Relaxed structures from a DFT study of gaseous BiH2; name: bismuth dihydride

They can include metastable forms and fragments. An ion may have rearranged or come apart. Learned potentials proposed many of the starting structures.

The neutral form of BiH2 (1 Bi and 2 H atoms, doublet), relaxed in ωB97X-D3(BJ):
3
pbc="F F F"
Bi 0.47 0.56 0.408
H -1.256 0.432 -0.005
H 0.786 -0.992 -0.403

The cation of BiH2 (1 Bi and 2 H atoms, charge +1, singlet), relaxed in ωB97X-D3(BJ):
3
pbc="F F F"
Bi 0.468 0.548 0.419
H -1.246 0.437 -0.008
H 0.778 -0.985 -0.411

The anion of BiH2 (1 Bi and 2 H atoms, charge -1, singlet), relaxed in ωB97X-D3(BJ):
3
pbc="F F F"
Bi 0.514 0.534 0.41
H -1.253 0.488 0.062
H 0.739 -1.022 -0.472
